Relaxed structures from a DFT study of V on Ir's site in Ir (Fm-3m)

They can include metastable forms and reference structures, such as a clean host or a free molecule. Learned potentials proposed many of the starting structures, and made any amorphous part.

A periodic cell (Ir215V), relaxed in r2SCAN:
216
Lattice="0 11.5368 11.5368 11.5368 0 11.5368 11.5368 11.5368 0" pbc="T T T"
V 0 0 0
Ir 1.899 1.899 0
Ir 3.859 3.859 0
Ir 5.768 5.768 0
Ir 7.678 7.678 0
Ir 9.638 9.638 0
Ir 1.899 0 1.899
Ir 0 1.899 1.899
Ir 3.84 1.922 1.922
Ir 1.922 3.84 1.922
Ir 5.769 3.845 1.924
Ir 3.845 5.769 1.924
Ir 7.692 5.768 1.924
Ir 5.768 7.692 1.924
Ir 9.615 7.697 1.922
Ir 7.697 9.615 1.922
Ir 11.537 9.638 1.899
Ir 9.638 11.537 1.899
Ir 1.922 1.922 3.84
Ir 5.769 1.924 3.845
Ir 3.843 3.843 3.843
Ir 7.691 3.846 3.846
Ir 1.924 5.769 3.845
Ir 5.768 5.768 3.846
Ir 9.613 5.768 3.845
Ir 3.846 7.691 3.846
Ir 7.694 7.694 3.843
Ir 5.768 9.613 3.845
Ir 9.615 9.615 3.84
Ir 11.537 11.537 3.839
Ir 3.859 0 3.859
Ir 0 3.859 3.859
Ir 11.537 7.678 3.859
Ir 7.678 11.537 3.859
Ir 5.768 0 5.768
Ir 3.845 1.924 5.769
Ir 7.692 1.924 5.768
Ir 1.924 3.845 5.769
Ir 5.768 3.846 5.768
Ir 9.613 3.845 5.768
Ir 0 5.768 5.768
Ir 3.846 5.768 5.768
Ir 7.69 5.768 5.768
Ir 11.537 5.768 5.768
Ir 1.924 7.692 5.768
Ir 5.768 7.69 5.768
Ir 9.613 7.692 5.769
Ir 13.461 7.692 5.769
Ir 3.845 9.613 5.768
Ir 7.692 9.613 5.769
Ir 11.537 9.615 5.764
Ir 15.382 9.613 5.769
Ir 5.768 11.537 5.768
Ir 9.615 11.537 5.764
Ir 13.458 11.537 5.764
Ir 7.692 13.461 5.769
Ir 11.537 13.458 5.764
Ir 9.613 15.382 5.769
Ir 7.678 0 7.678
Ir 5.768 1.924 7.692
Ir 9.615 1.922 7.697
Ir 3.846 3.846 7.691
Ir 7.694 3.843 7.694
Ir 11.537 3.859 7.678
Ir 1.924 5.768 7.692
Ir 5.768 5.768 7.69
Ir 9.613 5.769 7.692
Ir 13.461 5.769 7.692
Ir 0 7.678 7.678
Ir 3.843 7.694 7.694
Ir 7.691 7.691 7.691
Ir 11.537 7.692 7.692
Ir 15.383 7.691 7.691
Ir 1.922 9.615 7.697
Ir 5.769 9.613 7.692
Ir 9.614 9.614 7.691
Ir 13.46 9.614 7.691
Ir 17.305 9.613 7.692
Ir 3.859 11.537 7.678
Ir 7.692 11.537 7.692
Ir 11.537 11.537 7.691
Ir 15.382 11.537 7.692
Ir 5.769 13.461 7.692
Ir 9.614 13.46 7.691
Ir 13.46 13.46 7.691
Ir 7.691 15.383 7.691
Ir 11.537 15.382 7.692
Ir 9.613 17.305 7.692
Ir 9.638 0 9.638
Ir 7.697 1.922 9.615
Ir 11.537 1.899 9.638
Ir 5.768 3.845 9.613
Ir 9.615 3.84 9.615
Ir 3.845 5.768 9.613
Ir 7.692 5.769 9.613
Ir 11.537 5.764 9.615
Ir 15.382 5.769 9.613
Ir 1.922 7.697 9.615
Ir 5.769 7.692 9.613
Ir 9.614 7.691 9.614
Ir 13.46 7.691 9.614
Ir 17.305 7.692 9.613
Ir 0 9.638 9.638
Ir 3.84 9.615 9.615
Ir 7.691 9.614 9.614
Ir 11.537 9.614 9.614
Ir 15.382 9.614 9.614
Ir 1.899 11.537 9.638
Ir 5.764 11.537 9.615
Ir 9.614 11.537 9.614
Ir 13.46 11.537 9.614
Ir 17.31 11.537 9.615
Ir 7.691 13.46 9.614
Ir 11.537 13.46 9.614
Ir 15.382 13.46 9.614
Ir 5.769 15.382 9.613
Ir 9.614 15.382 9.614
Ir 13.46 15.382 9.614
Ir 7.692 17.305 9.613
Ir 11.537 17.31 9.615
Ir 9.638 1.899 11.537
Ir 11.537 3.839 11.537
Ir 7.678 3.859 11.537
Ir 5.768 5.768 11.537
Ir 9.615 5.764 11.537
Ir 13.458 5.764 11.537
Ir 3.859 7.678 11.537
Ir 7.692 7.692 11.537
Ir 11.537 7.691 11.537
Ir 15.382 7.692 11.537
Ir 1.899 9.638 11.537
Ir 5.764 9.615 11.537
Ir 9.614 9.614 11.537
Ir 13.46 9.614 11.537
Ir 17.31 9.615 11.537
Ir 3.839 11.537 11.537
Ir 7.691 11.537 11.537
Ir 11.537 11.537 11.537
Ir 15.383 11.537 11.537
Ir 19.234 11.537 11.537
Ir 5.764 13.458 11.537
Ir 9.614 13.46 11.537
Ir 13.46 13.46 11.537
Ir 17.31 13.458 11.537
Ir 7.692 15.382 11.537
Ir 11.537 15.383 11.537
Ir 15.382 15.382 11.537
Ir 9.615 17.31 11.537
Ir 13.458 17.31 11.537
Ir 11.537 19.234 11.537
Ir 7.692 5.769 13.461
Ir 11.537 5.764 13.458
Ir 5.769 7.692 13.461
Ir 9.614 7.691 13.46
Ir 13.46 7.691 13.46
Ir 7.691 9.614 13.46
Ir 11.537 9.614 13.46
Ir 15.382 9.614 13.46
Ir 5.764 11.537 13.458
Ir 9.614 11.537 13.46
Ir 13.46 11.537 13.46
Ir 17.31 11.537 13.458
Ir 7.691 13.46 13.46
Ir 11.537 13.46 13.46
Ir 15.382 13.46 13.46
Ir 19.234 13.459 13.459
Ir 9.614 15.382 13.46
Ir 13.46 15.382 13.46
Ir 17.305 15.382 13.461
Ir 21.152 15.377 13.459
Ir 11.537 17.31 13.458
Ir 15.382 17.305 13.461
Ir 13.459 19.234 13.459
Ir 15.377 21.152 13.459
Ir 9.613 5.769 15.382
Ir 7.691 7.691 15.383
Ir 11.537 7.692 15.382
Ir 5.769 9.613 15.382
Ir 9.614 9.614 15.382
Ir 13.46 9.614 15.382
Ir 7.692 11.537 15.382
Ir 11.537 11.537 15.383
Ir 15.382 11.537 15.382
Ir 9.614 13.46 15.382
Ir 13.46 13.46 15.382
Ir 17.305 13.461 15.382
Ir 21.152 13.459 15.377
Ir 11.537 15.382 15.382
Ir 15.383 15.383 15.383
Ir 19.231 15.379 15.379
Ir 13.461 17.305 15.382
Ir 17.305 17.305 15.383
Ir 15.379 19.231 15.379
Ir 13.459 21.152 15.377
Ir 9.613 7.692 17.305
Ir 7.692 9.613 17.305
Ir 11.537 9.615 17.31
Ir 9.615 11.537 17.31
Ir 13.458 11.537 17.31
Ir 11.537 13.458 17.31
Ir 15.382 13.461 17.305
Ir 13.461 15.382 17.305
Ir 17.305 15.383 17.305
Ir 15.383 17.305 17.305
Ir 19.227 17.305 17.305
Ir 17.305 19.227 17.305
Ir 11.537 11.537 19.234
Ir 13.459 13.459 19.234
Ir 15.379 15.379 19.231
Ir 17.305 17.305 19.227
Ir 19.231 19.231 19.231
Ir 21.152 21.152 19.234
Ir 15.377 13.459 21.152
Ir 13.459 15.377 21.152
Ir 21.152 19.234 21.152
Ir 19.234 21.152 21.152
